Relaxed structures: P63/mmc Mg(0001) on I4/mcm Zr2Si(211)

16 cells of Mg(0001) on 3 of Zr2Si(211), with [1-100] along [1-31]; the film is strained by +1.4% and −3.0% in the plane and +0.4% along its normal. The learned potential PET-MAD placed the film on the substrate, for up to three pairs of terminations. DFT then relaxed up to 6 Å on each side of the interface, with the rest of the substrate held and the rest of the film rigid, and the same atoms of each slab alone.

The interface (Mg80Si30Zr60), relaxed in r2SCAN+rVV10:
170
Lattice="-6.8535 8.3394 0 -9.2705 -8.3394 0 0 0 38.4" pbc="T T F"
Si -10.06 -6.964 7.217
Si -11.539 1.375 7.217
Si -6.164 1.375 7.217
Zr -12.799 -3.116 7.522
Zr -7.424 -3.116 7.522
Zr -8.903 5.224 7.522
Zr -10.187 -1.021 7.788
Zr -4.812 -1.021 7.788
Zr -6.291 7.318 7.788
Zr -7.408 -6.492 7.878
Zr -8.887 1.847 7.878
Zr -3.512 1.847 7.878
Zr -10.2 -4.351 8.234
Zr -11.679 3.989 8.234
Zr -6.304 3.989 8.234
Si -12.851 -0.477 8.373
Si -7.477 -0.477 8.373
Si -2.102 -0.477 8.373
Si -8.815 -2.423 9.749
Si -3.441 -2.423 9.749
Si -4.92 5.917 9.749
Zr -9.983 -6.943 9.995
Zr -11.462 1.396 9.995
Zr -6.088 1.396 9.995
Zr -7.406 -4.798 10.294
Zr -8.885 3.541 10.294
Zr -3.511 3.541 10.294
Zr -11.499 -1.924 10.419
Zr -6.125 -1.924 10.419
Zr -7.603 6.415 10.419
Zr -14.259 0.209 10.757
Zr -8.884 0.209 10.757
Zr -3.509 0.21 10.757
Si -10.096 -4.305 11.033
Si -11.575 4.034 11.033
Si -6.2 4.034 11.033
Si -12.877 2.134 12.318
Si -7.503 2.133 12.318
Si -2.128 2.133 12.318
Zr -14.07 -2.389 12.557
Zr -8.695 -2.389 12.557
Zr -3.32 -2.389 12.557
Zr -11.489 -0.258 12.891
Zr -6.114 -0.258 12.891
Zr -0.739 -0.258 12.891
Zr -8.711 -5.719 13.036
Zr -10.19 2.621 13.036
Zr -4.815 2.62 13.036
Zr -11.505 -3.587 13.369
Zr -6.13 -3.587 13.369
Zr -7.609 4.752 13.369
Si -14.176 0.229 13.609
Si -8.801 0.229 13.609
Si -3.427 0.229 13.609
Si -10.121 -1.671 14.891
Si -4.737 -1.678 14.901
Si -6.215 6.665 14.917
Zr -7.415 2.133 15.146
Zr -2.031 2.128 15.15
Zr -12.791 2.144 15.158
Zr -8.72 -4.065 15.47
Zr -10.203 4.28 15.503
Zr -4.826 4.268 15.485
Zr -12.807 -1.175 15.642
Zr -7.435 -1.185 15.611
Zr -2.051 -1.196 15.642
Zr -4.835 0.942 15.918
Zr -10.219 0.958 15.93
Zr -8.719 -7.391 15.956
Si -11.401 -3.583 16.122
Si -6.026 -3.578 16.171
Si -7.494 4.745 16.172
Si -7.346 -5.463 17.506
Si -8.833 2.839 17.465
Si -3.464 2.817 17.48
Zr -10.107 -1.672 17.72
Zr -4.675 -1.668 17.73
Zr -6.138 6.651 17.781
Zr -10.066 -4.963 18.127
Zr -7.449 0.448 18.061
Zr -12.848 0.514 18.131
Zr -2.037 0.456 18.094
Zr -6.136 3.357 18.198
Zr -12.801 -2.867 18.328
Zr -7.59 -2.813 18.288
Zr -11.517 3.506 18.288
Zr -8.894 5.467 18.404
Si -8.678 -7.339 18.73
Si -10.21 0.934 18.71
Si -4.744 0.966 18.659
Mg -8.764 2.502 20.207
Mg -7.539 -5.037 20.303
Mg -3.622 2.962 20.299
Mg -10.405 -3.4 20.616
Mg -8.584 -0.793 20.617
Mg -11.492 -0.731 20.622
Mg -5.916 -2.214 20.695
Mg -3.453 -0.322 20.734
Mg -7.49 7.194 20.672
Mg -10.233 -6.517 20.856
Mg -6.194 1.197 20.873
Mg -6.842 4.385 20.905
Mg -14.189 0.422 20.965
Mg -11.65 2.167 20.97
Mg -10.143 4.935 21.043
Mg -13.767 -2.473 21.052
Mg -6.187 -4.084 23.208
Mg -11.402 -5.025 23.323
Mg -9.011 -2.939 23.311
Mg -6.832 -0.803 23.349
Mg -9.737 0.188 23.29
Mg -8.528 -6.102 23.363
Mg -11.945 -2.014 23.418
Mg -1.617 0.176 23.381
Mg -4.454 1.232 23.375
Mg -7.417 2.282 23.392
Mg -8.01 5.401 23.422
Mg -4.016 -1.865 23.455
Mg -14.938 -1.019 23.453
Mg -12.597 1.051 23.51
Mg -10.242 3.234 23.5
Mg -5.063 4.219 23.462
Mg -10.359 -6.504 25.995
Mg -8.041 -4.419 25.995
Mg -10.913 -3.377 25.995
Mg -13.785 -2.334 25.995
Mg -5.723 -2.334 25.995
Mg -8.596 -1.292 25.995
Mg -11.468 -0.25 25.995
Mg -3.406 -0.25 25.995
Mg -14.34 0.793 25.995
Mg -6.278 0.793 25.995
Mg -9.15 1.835 25.995
Mg -12.022 2.878 25.995
Mg -3.96 2.878 25.995
Mg -6.833 3.92 25.995
Mg -9.705 4.963 25.995
Mg -7.387 7.047 25.995
Mg -8.582 -6.117 28.599
Mg -11.454 -5.074 28.599
Mg -6.264 -4.032 28.599
Mg -9.136 -2.99 28.599
Mg -12.008 -1.947 28.599
Mg -3.947 -1.947 28.599
Mg -14.881 -0.905 28.599
Mg -6.819 -0.905 28.599
Mg -9.691 0.138 28.599
Mg -1.629 0.138 28.599
Mg -12.563 1.18 28.599
Mg -4.501 1.18 28.599
Mg -7.373 2.223 28.599
Mg -10.245 3.265 28.599
Mg -5.056 4.307 28.599
Mg -7.928 5.35 28.599
Mg -10.361 -6.504 31.224
Mg -8.044 -4.419 31.224
Mg -10.916 -3.376 31.224
Mg -13.788 -2.334 31.224
Mg -5.726 -2.334 31.224
Mg -8.598 -1.292 31.224
Mg -11.471 -0.249 31.224
Mg -3.409 -0.249 31.224
Mg -14.343 0.793 31.224
Mg -6.281 0.793 31.224
Mg -9.153 1.836 31.224
Mg -12.025 2.878 31.224
Mg -3.963 2.878 31.224
Mg -6.835 3.921 31.224
Mg -9.707 4.963 31.224
Mg -7.39 7.048 31.224

The strained slab of P63/mmc Mg(0001) alone (Mg80), relaxed in r2SCAN+rVV10:
80
Lattice="-6.8535 8.3394 0 -9.2705 -8.3394 0 0 0 24" pbc="T T F"
Mg -10.384 -6.497 6.779
Mg -8.066 -4.412 6.776
Mg -10.938 -3.369 6.777
Mg -13.812 -2.327 6.776
Mg -5.75 -2.327 6.777
Mg -8.62 -1.284 6.774
Mg -11.493 -0.242 6.78
Mg -3.43 -0.242 6.777
Mg -14.366 0.8 6.77
Mg -6.303 0.799 6.775
Mg -9.175 1.843 6.777
Mg -12.048 2.885 6.778
Mg -3.986 2.884 6.785
Mg -6.858 3.926 6.775
Mg -9.731 4.969 6.775
Mg -7.415 7.054 6.777
Mg -8.586 -6.103 9.401
Mg -11.457 -5.061 9.403
Mg -6.268 -4.02 9.404
Mg -9.14 -2.976 9.401
Mg -12.014 -1.937 9.402
Mg -3.951 -1.936 9.401
Mg -14.885 -0.891 9.4
Mg -6.822 -0.891 9.403
Mg -9.696 0.15 9.402
Mg -1.634 0.15 9.404
Mg -12.568 1.192 9.403
Mg -4.506 1.195 9.4
Mg -7.379 2.235 9.401
Mg -10.251 3.277 9.403
Mg -5.064 4.321 9.4
Mg -7.934 5.363 9.401
Mg -10.383 -6.497 12.001
Mg -8.065 -4.412 12.001
Mg -10.937 -3.37 12.001
Mg -13.81 -2.328 12.001
Mg -5.748 -2.328 12.001
Mg -8.62 -1.285 12.001
Mg -11.492 -0.243 12.001
Mg -3.43 -0.243 12.001
Mg -14.364 0.8 12.001
Mg -6.302 0.8 12.001
Mg -9.174 1.842 12.001
Mg -12.047 2.885 12.001
Mg -3.985 2.884 12.001
Mg -6.857 3.927 12.001
Mg -9.729 4.969 12.001
Mg -7.411 7.054 12.001
Mg -8.606 -6.11 14.605
Mg -11.478 -5.068 14.605
Mg -6.288 -4.025 14.605
Mg -9.16 -2.983 14.605
Mg -12.033 -1.94 14.605
Mg -3.971 -1.94 14.605
Mg -14.905 -0.898 14.605
Mg -6.843 -0.898 14.605
Mg -9.715 0.144 14.605
Mg -1.653 0.144 14.605
Mg -12.587 1.187 14.605
Mg -4.525 1.187 14.605
Mg -7.397 2.229 14.605
Mg -10.27 3.272 14.605
Mg -5.08 4.314 14.605
Mg -7.952 5.356 14.605
Mg -10.386 -6.497 17.23
Mg -8.068 -4.412 17.23
Mg -10.94 -3.37 17.23
Mg -13.812 -2.327 17.23
Mg -5.75 -2.327 17.23
Mg -8.623 -1.285 17.23
Mg -11.495 -0.242 17.23
Mg -3.433 -0.242 17.23
Mg -14.367 0.8 17.23
Mg -6.305 0.8 17.23
Mg -9.177 1.843 17.23
Mg -12.049 2.885 17.23
Mg -3.987 2.885 17.23
Mg -6.86 3.927 17.23
Mg -9.732 4.97 17.23
Mg -7.414 7.055 17.23
